Relaxed structures from a DFT study of O on an outer site of N in free-standing monolayer MoSi2N4

They can include metastable forms and reference structures, such as a clean host or a free molecule. Learned potentials proposed many of the starting structures, and made any amorphous part.

A slab (Mo36N143OSi72, charge -1), relaxed in r2SCAN+rVV10:
252
Lattice="17.3378 0 0 -8.6689 15.015 0 0 0 23" pbc="T T F"
N 1.441 0.837 7.798
N 4.336 0.834 7.78
N 7.229 0.832 7.773
N 10.118 0.833 7.776
N 13.009 0.836 7.789
N 15.897 0.837 7.806
N -0.001 3.334 7.805
N 2.889 3.341 7.78
N 5.781 3.339 7.776
N 8.671 3.339 7.775
N 11.56 3.34 7.779
N 14.45 3.338 7.792
N -1.445 5.837 7.798
N 1.444 5.837 7.795
N 4.335 5.845 7.782
N 7.225 5.846 7.781
N 10.114 5.847 7.781
N 13.003 5.845 7.786
N -2.891 8.345 7.795
N 0 8.34 7.795
N 2.89 8.342 7.792
N 5.782 8.347 7.789
N 8.671 8.351 7.79
N 11.558 8.35 7.791
N -1.445 10.844 7.794
N 1.447 10.842 7.791
N 4.338 10.846 7.793
N -4.337 10.85 7.8
N 7.228 10.851 7.798
N 10.115 10.853 7.801
N -2.888 13.346 7.787
N 0.003 13.344 7.785
N 2.894 13.346 7.788
N 5.784 13.35 7.798
N -5.781 13.352 7.8
N 8.669 13.352 7.801
Si 0.001 1.668 8.319
Si 2.891 1.671 8.283
Si 5.783 1.668 8.277
Si 8.672 1.669 8.276
Si 11.561 1.67 8.281
Si 14.451 1.671 8.3
Si -1.444 4.169 8.304
Si 1.446 4.168 8.3
Si 4.335 4.174 8.28
Si 7.225 4.175 8.279
Si 10.114 4.176 8.279
Si 13.004 4.175 8.286
Si -2.89 6.676 8.295
Si 0 6.671 8.299
Si 2.89 6.673 8.294
Si 5.78 6.678 8.288
Si 8.669 6.681 8.287
Si 11.558 6.681 8.288
Si -4.336 9.182 8.299
Si -1.445 9.176 8.297
Si 1.445 9.174 8.296
Si 4.336 9.178 8.294
Si 7.226 9.182 8.296
Si 10.114 9.185 8.298
Si -5.78 11.686 8.31
Si -2.889 11.681 8.299
Si 0.002 11.677 8.293
Si 2.892 11.678 8.294
Si 5.782 11.682 8.3
Si 8.671 11.686 8.308
Si -7.225 14.185 8.308
Si -4.332 14.183 8.295
Si -1.442 14.18 8.287
Si 1.448 14.18 8.286
Si 4.338 14.182 8.294
Si 7.227 14.184 8.311
N 2.893 1.675 10.007
N 5.795 1.665 10.005
N 8.675 1.669 10.006
N 11.558 1.671 10.011
N 14.453 1.674 10.03
N -1.444 4.162 10.036
N 1.442 4.161 10.031
N 4.336 4.179 10.01
N 7.227 4.179 10.009
N 10.114 4.181 10.009
N 13.003 4.18 10.016
N -2.89 6.676 10.026
N 0 6.666 10.03
N 2.887 6.668 10.025
N 5.777 6.678 10.019
N 8.667 6.685 10.018
N 11.557 6.685 10.019
N -4.337 9.184 10.03
N -1.444 9.173 10.028
N 1.445 9.171 10.027
N 4.333 9.175 10.026
N 7.223 9.183 10.027
N 10.114 9.189 10.029
N -5.782 11.691 10.041
N -2.889 11.679 10.03
N 0.002 11.675 10.024
N 2.89 11.676 10.025
N 5.78 11.681 10.031
N 8.672 11.691 10.038
N -7.231 14.188 10.038
N -4.323 14.176 10.023
N -1.44 14.178 10.018
N 1.448 14.178 10.017
N 4.335 14.181 10.025
N 7.227 14.187 10.041
N 0.001 1.666 10.054
Mo 4.352 2.507 11.237
Mo 7.235 2.508 11.248
Mo 10.114 2.51 11.25
Mo 0.005 0.004 11.304
Mo 2.898 0.006 11.252
Mo 5.787 0.001 11.264
Mo 8.673 0.001 11.258
Mo 11.558 0.002 11.262
Mo 14.444 0.004 11.274
Mo -1.443 2.499 11.297
Mo 1.454 2.495 11.284
Mo 12.996 2.511 11.256
Mo -0.001 4.997 11.278
Mo 2.889 4.996 11.27
Mo 5.779 5.007 11.259
Mo 8.669 5.014 11.255
Mo 11.555 5.015 11.258
Mo 14.445 5.007 11.269
Mo -4.336 7.514 11.269
Mo -1.444 7.504 11.273
Mo 1.444 7.5 11.272
Mo 4.332 7.504 11.269
Mo 7.221 7.513 11.267
Mo 10.112 7.518 11.266
Mo -5.781 10.022 11.28
Mo -2.888 10.011 11.273
Mo 0.001 10.006 11.271
Mo 2.889 10.006 11.27
Mo 5.777 10.012 11.272
Mo 8.668 10.02 11.275
Mo -7.224 12.533 11.295
Mo -4.332 12.518 11.281
Mo -1.441 12.512 11.269
Mo 1.446 12.511 11.267
Mo 4.333 12.513 11.272
Mo 7.224 12.518 11.281
N 2.943 1.675 12.455
N 5.805 1.678 12.495
N 8.679 1.677 12.493
N 11.548 1.678 12.497
N 14.414 1.68 12.503
N -1.454 4.174 12.523
N 1.443 4.155 12.521
N 4.338 4.158 12.503
N 7.229 4.176 12.496
N 10.111 4.18 12.497
N 12.991 4.18 12.504
N -2.894 6.675 12.514
N 0.001 6.665 12.519
N 2.888 6.662 12.513
N 5.776 6.67 12.511
N 8.666 6.679 12.507
N 11.554 6.681 12.508
N -4.334 9.179 12.517
N -1.442 9.171 12.517
N 1.445 9.169 12.515
N 4.331 9.17 12.514
N 7.221 9.178 12.516
N 10.111 9.183 12.517
N -5.778 11.693 12.537
N -2.883 11.677 12.517
N 0.003 11.675 12.513
N 2.888 11.675 12.514
N 5.774 11.677 12.518
N 8.668 11.683 12.521
N -7.209 14.229 12.545
N -4.331 14.19 12.522
N -1.436 14.183 12.508
N 1.446 14.182 12.507
N 4.328 14.183 12.514
N 7.212 14.184 12.526
N 0.022 1.648 12.599
Si 2.973 1.449 14.181
Si 5.85 1.672 14.233
Si 8.687 1.671 14.226
Si 11.53 1.672 14.23
Si 14.356 1.676 14.23
Si 4.311 4.105 14.242
Si 7.225 4.177 14.23
Si 10.105 4.183 14.23
Si 12.98 4.185 14.237
Si 2.884 6.635 14.249
Si -2.898 6.679 14.247
Si 5.767 6.654 14.245
Si 8.663 6.684 14.24
Si 11.549 6.688 14.242
Si 1.446 9.155 14.249
Si 4.331 9.159 14.248
Si 0.003 11.666 14.248
Si 2.889 11.665 14.248
Si -1.436 14.174 14.244
Si 1.445 14.173 14.242
Si 4.327 14.173 14.25
Si 1.446 4.09 14.259
Si -1.472 4.174 14.256
Si 0.005 6.645 14.254
Si -4.338 9.187 14.251
Si -1.441 9.165 14.251
Si 7.222 9.185 14.251
Si 10.108 9.196 14.252
Si -5.788 11.709 14.282
Si -2.886 11.676 14.253
Si 5.78 11.674 14.255
Si 8.683 11.733 14.262
Si -4.334 14.189 14.275
Si 7.231 14.175 14.275
Si -7.099 14.443 14.332
Si -0.161 1.659 14.351
N 7.278 0.827 14.732
N 10.11 0.829 14.736
N 12.94 0.83 14.741
N 15.722 0.829 14.742
N 2.88 3.211 14.713
N 5.799 3.336 14.732
N 8.671 3.341 14.727
N 11.54 3.343 14.731
N 14.409 3.346 14.738
N 1.444 5.788 14.746
N 4.326 5.795 14.738
N 7.224 5.841 14.739
N 10.107 5.848 14.737
N 12.99 5.85 14.742
N -2.894 8.343 14.748
N 0.003 8.32 14.749
N 2.888 8.313 14.745
N 5.776 8.328 14.745
N 8.666 8.347 14.746
N 11.553 8.351 14.746
N -1.438 10.831 14.748
N 1.446 10.826 14.747
N 4.331 10.828 14.747
N 7.229 10.852 14.746
N -2.869 13.335 14.742
N 0.008 13.334 14.743
N 2.883 13.334 14.745
N 8.701 13.383 14.724
N 4.494 0.825 14.777
N -0.047 3.339 14.777
N -1.46 5.841 14.752
N -4.332 10.846 14.752
N 10.11 10.853 14.756
N -5.758 13.346 14.818
N 5.764 13.335 14.751
O 0.824 0.721 15.227

A slab (Mo36N143OSi72, charge -1), relaxed in HSE06:
252
Lattice="17.2989 0 0 -8.6494 14.9813 0 0 0 23" pbc="T T F"
N 1.437 0.834 7.807
N 4.326 0.831 7.789
N 7.212 0.829 7.783
N 10.095 0.83 7.786
N 12.979 0.833 7.799
N 15.861 0.834 7.816
N -0.001 3.325 7.815
N 2.882 3.333 7.789
N 5.768 3.331 7.785
N 8.651 3.331 7.784
N 11.534 3.332 7.788
N 14.417 3.33 7.802
N -1.442 5.823 7.808
N 1.441 5.823 7.805
N 4.325 5.831 7.791
N 7.209 5.832 7.79
N 10.091 5.833 7.791
N 12.974 5.831 7.795
N -2.885 8.325 7.804
N -0.001 8.32 7.804
N 2.884 8.322 7.801
N 5.769 8.328 7.799
N 8.651 8.331 7.8
N 11.532 8.331 7.8
N -4.327 10.825 7.809
N -1.442 10.819 7.803
N 1.443 10.817 7.801
N 4.328 10.821 7.802
N 7.211 10.826 7.808
N 10.092 10.828 7.811
N -5.768 13.321 7.81
N -2.881 13.315 7.796
N 0.003 13.313 7.795
N 2.888 13.315 7.797
N 5.771 13.319 7.808
N 8.649 13.321 7.811
Si 0.001 1.663 8.331
Si 2.884 1.666 8.294
Si 5.77 1.664 8.287
Si 8.652 1.664 8.286
Si 11.535 1.665 8.292
Si 14.419 1.666 8.311
Si -1.441 4.159 8.315
Si 1.442 4.158 8.311
Si 4.325 4.164 8.29
Si 7.209 4.165 8.29
Si 10.092 4.166 8.289
Si 12.975 4.165 8.296
Si -2.884 6.66 8.306
Si 0 6.655 8.31
Si 2.884 6.657 8.304
Si 5.767 6.662 8.299
Si 8.65 6.665 8.297
Si 11.532 6.665 8.299
Si -4.326 9.161 8.309
Si -1.442 9.155 8.308
Si 1.442 9.153 8.306
Si 4.326 9.156 8.305
Si 7.209 9.161 8.307
Si 10.091 9.164 8.309
Si -5.767 11.659 8.321
Si -2.883 11.654 8.31
Si 0.001 11.65 8.304
Si 2.885 11.651 8.304
Si 5.769 11.655 8.311
Si 8.651 11.659 8.319
Si -1.439 14.148 8.298
Si 1.445 14.148 8.297
Si 4.328 14.149 8.305
Si -7.209 14.153 8.32
Si -4.322 14.15 8.306
Si 7.211 14.152 8.322
N 2.886 1.671 10.018
N 5.782 1.661 10.015
N 8.656 1.664 10.016
N 11.532 1.666 10.021
N 14.421 1.669 10.041
N -1.441 4.151 10.047
N 1.438 4.151 10.042
N 4.326 4.169 10.02
N 7.21 4.169 10.019
N 10.091 4.171 10.019
N 12.973 4.169 10.026
N -2.884 6.66 10.036
N 0 6.65 10.041
N 2.881 6.652 10.035
N 5.764 6.662 10.03
N 8.648 6.669 10.028
N 11.531 6.669 10.029
N 1.441 9.149 10.037
N -4.327 9.163 10.04
N -1.441 9.152 10.039
N 4.323 9.153 10.036
N 7.207 9.162 10.038
N 10.092 9.168 10.04
N 0.002 11.648 10.035
N 2.884 11.649 10.035
N -2.883 11.652 10.04
N 5.767 11.654 10.041
N 8.653 11.665 10.049
N -4.314 14.143 10.034
N -1.437 14.145 10.028
N 1.445 14.146 10.028
N 4.326 14.148 10.035
N -7.215 14.155 10.049
N 0.001 1.661 10.065
N -5.769 11.665 10.052
N 7.211 14.154 10.052
Mo 4.342 2.501 11.234
Mo 7.218 2.501 11.246
Mo 10.091 2.503 11.247
Mo 0.005 0.003 11.301
Mo 2.891 0.006 11.251
Mo 5.774 0 11.262
Mo 8.654 0.001 11.256
Mo 11.531 0.001 11.26
Mo 14.411 0.003 11.271
Mo -1.44 2.492 11.295
Mo 1.451 2.489 11.282
Mo 12.967 2.504 11.253
Mo -0.001 4.985 11.275
Mo 2.882 4.984 11.267
Mo 5.767 4.995 11.256
Mo 8.649 5.002 11.252
Mo 11.529 5.003 11.255
Mo 14.413 4.995 11.267
Mo -4.327 7.496 11.266
Mo -1.441 7.487 11.27
Mo 1.441 7.483 11.269
Mo 4.322 7.486 11.266
Mo 7.205 7.495 11.264
Mo 10.089 7.5 11.263
Mo -5.768 9.999 11.278
Mo -2.882 9.988 11.27
Mo 0.001 9.983 11.268
Mo 2.882 9.983 11.267
Mo 5.764 9.988 11.27
Mo 8.649 9.997 11.272
Mo -7.208 12.504 11.293
Mo -4.323 12.49 11.279
Mo -1.438 12.483 11.266
Mo 1.443 12.482 11.264
Mo 4.324 12.484 11.269
Mo 7.208 12.489 11.279
N 2.938 1.671 12.438
N 5.791 1.674 12.479
N 8.659 1.672 12.477
N 11.522 1.673 12.481
N 14.381 1.675 12.487
N 1.44 4.145 12.505
N 4.329 4.148 12.486
N -1.45 4.164 12.507
N 7.213 4.166 12.48
N 10.088 4.169 12.481
N 12.962 4.169 12.488
N 0 6.649 12.503
N 2.882 6.647 12.497
N -2.887 6.659 12.497
N 5.763 6.654 12.494
N 8.647 6.663 12.49
N 11.528 6.665 12.492
N -1.439 9.15 12.5
N 1.442 9.147 12.499
N 4.321 9.149 12.498
N -4.325 9.157 12.501
N 7.205 9.157 12.499
N 10.088 9.161 12.501
N -2.877 11.65 12.501
N 0.003 11.648 12.497
N 2.881 11.648 12.498
N 5.761 11.65 12.502
N -5.765 11.665 12.52
N 8.648 11.655 12.505
N 1.442 14.15 12.491
N -7.193 14.195 12.529
N -4.321 14.159 12.507
N -1.433 14.15 12.491
N 4.318 14.15 12.498
N 7.195 14.151 12.51
N 0.022 1.643 12.583
Si 2.963 1.443 14.165
Si 5.836 1.667 14.217
Si 8.667 1.667 14.21
Si 11.504 1.668 14.214
Si 14.323 1.671 14.214
Si 1.444 4.08 14.243
Si 4.301 4.094 14.226
Si -1.468 4.164 14.24
Si 7.208 4.167 14.214
Si 10.082 4.172 14.214
Si 12.951 4.175 14.221
Si 0.005 6.629 14.238
Si 2.877 6.619 14.232
Si 5.753 6.638 14.229
Si -2.891 6.663 14.231
Si 8.643 6.668 14.224
Si 11.523 6.672 14.225
Si -1.438 9.143 14.234
Si 1.443 9.134 14.233
Si 4.321 9.138 14.232
Si -4.329 9.166 14.235
Si 7.205 9.164 14.235
Si 10.085 9.174 14.236
Si -2.88 11.649 14.237
Si 0.003 11.639 14.231
Si 2.883 11.639 14.232
Si 5.767 11.647 14.238
Si 8.663 11.706 14.246
Si -1.433 14.141 14.228
Si 1.441 14.14 14.226
Si 4.317 14.141 14.234
Si -0.159 1.653 14.338
Si -5.775 11.683 14.266
Si 7.214 14.142 14.259
Si -4.325 14.157 14.26
Si -7.088 14.408 14.32
N 7.261 0.825 14.718
N 10.086 0.826 14.721
N 12.911 0.827 14.727
N 15.685 0.825 14.727
N 2.874 3.202 14.697
N 5.786 3.328 14.717
N 8.651 3.333 14.712
N 11.514 3.335 14.716
N 14.376 3.338 14.723
N -1.456 5.827 14.737
N 1.441 5.774 14.731
N 4.316 5.78 14.723
N 7.208 5.827 14.723
N 10.084 5.834 14.722
N 12.96 5.836 14.727
N -2.887 8.324 14.733
N 0.003 8.3 14.734
N 2.881 8.293 14.73
N 5.763 8.309 14.729
N 8.647 8.328 14.731
N 11.527 8.332 14.731
N -4.323 10.821 14.737
N -1.435 10.806 14.733
N 1.443 10.801 14.731
N 4.321 10.803 14.732
N 7.213 10.827 14.731
N 10.087 10.828 14.741
N -2.863 13.305 14.727
N 0.008 13.303 14.727
N 2.876 13.303 14.73
N 5.751 13.304 14.736
N 8.682 13.352 14.708
N 4.482 0.823 14.763
N -0.046 3.33 14.761
N -5.746 13.317 14.803
O 0.818 0.714 15.217

A slab (Mo36N143OSi72, charge -1), relaxed in HSE06:
252
Lattice="17.2989 0 0 -8.6494 14.9813 0 0 0 23" pbc="T T F"
N 1.436 0.829 7.505
N 4.331 0.829 7.508
N 7.21 0.832 7.529
N 10.092 0.832 7.531
N 12.974 0.832 7.53
N 15.855 0.831 7.524
N 0 3.33 7.531
N 2.883 3.336 7.508
N 5.768 3.33 7.529
N 8.652 3.33 7.531
N 11.535 3.33 7.533
N 14.417 3.33 7.535
N -1.441 5.826 7.538
N 1.441 5.828 7.532
N 4.325 5.829 7.528
N 7.21 5.827 7.531
N 10.094 5.828 7.533
N 12.976 5.827 7.537
N -2.883 8.323 7.539
N -0.001 8.322 7.538
N 2.882 8.323 7.533
N 5.767 8.324 7.531
N 8.651 8.324 7.533
N 11.534 8.324 7.536
N -4.324 10.82 7.538
N -1.443 10.819 7.538
N 1.44 10.819 7.534
N 4.323 10.819 7.53
N 7.207 10.82 7.53
N 10.093 10.821 7.534
N -5.765 13.317 7.531
N -2.882 13.316 7.532
N 0 13.316 7.533
N 2.881 13.316 7.531
N 5.763 13.315 7.527
N 8.647 13.315 7.524
Si 0.002 1.663 8.031
Si 2.883 1.665 7.995
Si 5.765 1.664 8.035
Si 8.649 1.665 8.035
Si 11.533 1.664 8.035
Si 14.417 1.664 8.034
Si -1.438 4.16 8.041
Si 1.445 4.161 8.038
Si 4.323 4.161 8.035
Si 7.207 4.161 8.035
Si 10.092 4.162 8.036
Si 12.977 4.162 8.039
Si -2.881 6.658 8.042
Si 0.002 6.657 8.042
Si 2.883 6.657 8.037
Si 5.766 6.658 8.034
Si 8.65 6.659 8.036
Si 11.535 6.66 8.039
Si -4.324 9.157 8.042
Si -1.441 9.155 8.042
Si 1.441 9.154 8.039
Si 4.324 9.154 8.035
Si 7.208 9.156 8.034
Si 10.093 9.158 8.038
Si -5.765 11.656 8.04
Si -2.884 11.655 8.042
Si -0.001 11.652 8.039
Si 2.881 11.651 8.035
Si 5.765 11.652 8.032
Si 8.649 11.654 8.033
Si 1.44 14.149 8.035
Si 4.323 14.148 8.033
Si 7.207 14.149 8.028
Si -7.209 14.151 8.031
Si -4.324 14.152 8.038
Si -1.443 14.15 8.037
N 2.883 1.665 9.715
N -0.001 1.659 9.758
N 5.765 1.661 9.762
N 8.649 1.666 9.765
N 11.533 1.665 9.766
N 14.415 1.665 9.765
N -1.437 4.161 9.772
N 1.449 4.161 9.766
N 4.32 4.162 9.762
N 7.21 4.163 9.765
N 10.094 4.164 9.767
N 12.978 4.163 9.77
N -2.88 6.658 9.774
N 0.003 6.654 9.773
N 2.883 6.657 9.768
N 5.767 6.658 9.765
N 8.653 6.66 9.767
N 11.537 6.661 9.771
N -4.323 9.158 9.774
N -1.441 9.155 9.773
N 1.441 9.154 9.77
N 4.323 9.154 9.766
N 7.208 9.155 9.765
N 10.095 9.158 9.77
N 5.763 11.65 9.764
N -5.765 11.657 9.772
N -2.886 11.657 9.773
N -0.001 11.652 9.77
N 2.881 11.651 9.767
N 8.649 11.652 9.764
N -1.443 14.15 9.768
N 1.44 14.149 9.767
N 4.321 14.147 9.764
N 7.202 14.146 9.759
N -7.213 14.151 9.758
N -4.321 14.156 9.766
Mo 2.882 0.035 10.983
Mo 5.763 0.005 11.001
Mo 8.647 0.002 10.998
Mo 11.53 0 10.997
Mo 14.413 -0.001 10.994
Mo -1.438 2.495 10.997
Mo 1.471 2.479 10.983
Mo 4.296 2.481 10.985
Mo 7.204 2.499 10.996
Mo 10.091 2.498 10.996
Mo 12.975 2.497 10.997
Mo -2.877 4.992 11.005
Mo 0.009 4.985 11.008
Mo 2.886 4.988 11.001
Mo 5.766 4.99 10.996
Mo 8.651 4.995 10.998
Mo 11.536 4.995 11
Mo -4.321 7.493 11.005
Mo -1.438 7.489 11.004
Mo 1.443 7.488 11.002
Mo 4.325 7.488 10.998
Mo 7.209 7.49 10.996
Mo 10.094 7.493 11
Mo -5.765 9.994 11.005
Mo -2.883 9.992 11.004
Mo 0 9.988 11.002
Mo 2.882 9.986 10.999
Mo 5.765 9.986 10.997
Mo 8.65 9.988 10.997
Mo -7.208 12.488 10.997
Mo -4.328 12.497 11.008
Mo -1.443 12.488 11.002
Mo 1.44 12.485 10.999
Mo 4.322 12.483 10.997
Mo 7.205 12.483 10.994
Mo 8.646 14.979 10.986
N 2.877 1.661 12.145
N 0.016 1.65 12.222
N 5.751 1.665 12.229
N 8.651 1.668 12.226
N 11.531 1.665 12.228
N 14.412 1.663 12.226
N 1.467 4.136 12.247
N 4.317 4.148 12.229
N -1.432 4.152 12.237
N 7.208 4.162 12.227
N 10.093 4.163 12.229
N 12.977 4.16 12.232
N -2.878 6.658 12.236
N 0.004 6.655 12.234
N 2.885 6.656 12.23
N 5.77 6.658 12.225
N 8.652 6.66 12.228
N 11.536 6.66 12.233
N -4.323 9.16 12.236
N -1.44 9.156 12.234
N 1.442 9.154 12.232
N 4.324 9.153 12.229
N 7.208 9.154 12.227
N 10.091 9.159 12.231
N 5.764 11.65 12.227
N -5.769 11.665 12.236
N -2.885 11.658 12.234
N -0.001 11.653 12.232
N 2.881 11.651 12.23
N 8.646 11.65 12.226
N 1.44 14.15 12.229
N 4.321 14.148 12.227
N 7.203 14.146 12.222
N -7.212 14.17 12.222
N -4.334 14.184 12.247
N -1.442 14.152 12.23
Si -0.02 1.645 13.93
Si -7.235 14.142 13.93
Si 5.746 1.67 13.955
Si 8.646 1.667 13.958
Si 11.528 1.665 13.96
Si 14.405 1.661 13.957
Si -1.421 4.145 13.97
Si 1.493 4.107 13.984
Si 4.319 4.142 13.955
Si 7.208 4.162 13.961
Si 10.093 4.163 13.961
Si 12.981 4.161 13.964
Si 0.013 6.642 13.966
Si 2.885 6.642 13.966
Si -2.875 6.654 13.969
Si 5.766 6.654 13.957
Si 8.652 6.66 13.961
Si 11.537 6.661 13.965
Si 1.44 9.149 13.965
Si 4.321 9.147 13.962
Si -4.324 9.165 13.968
Si -1.441 9.156 13.967
Si 7.205 9.151 13.96
Si 10.093 9.162 13.964
Si 2.877 11.649 13.963
Si 5.759 11.646 13.96
Si 8.641 11.645 13.957
Si -5.771 11.679 13.97
Si -2.891 11.671 13.966
Si -0.007 11.654 13.965
Si 1.433 14.15 13.963
Si 4.316 14.146 13.96
Si 7.195 14.142 13.955
Si -4.346 14.221 13.984
Si -1.455 14.159 13.966
O 1.253 0.724 14.481
N 7.211 0.842 14.453
N 10.089 0.834 14.462
N 12.965 0.829 14.463
N 15.837 0.825 14.453
N 0.022 3.29 14.471
N 5.774 3.334 14.465
N 8.654 3.333 14.461
N 11.536 3.33 14.463
N 14.421 3.324 14.465
N -1.434 5.813 14.469
N 1.446 5.805 14.461
N 4.335 5.824 14.453
N 7.213 5.829 14.461
N 10.095 5.829 14.464
N 12.978 5.826 14.468
N -2.883 8.323 14.469
N -0.001 8.315 14.466
N 2.881 8.315 14.465
N 5.766 8.321 14.462
N 8.652 8.326 14.463
N 11.534 8.327 14.467
N -4.332 10.833 14.469
N -1.449 10.823 14.466
N 1.436 10.817 14.465
N 4.318 10.815 14.463
N 7.201 10.814 14.462
N 10.09 10.827 14.464
N -2.9 13.331 14.461
N -0.008 13.319 14.465
N 2.875 13.314 14.463
N 5.755 13.31 14.461
N 8.633 13.303 14.453
N -5.79 13.355 14.471
N 4.37 0.856 14.586
N 2.926 3.357 14.586
Si 3.109 1.795 15.495
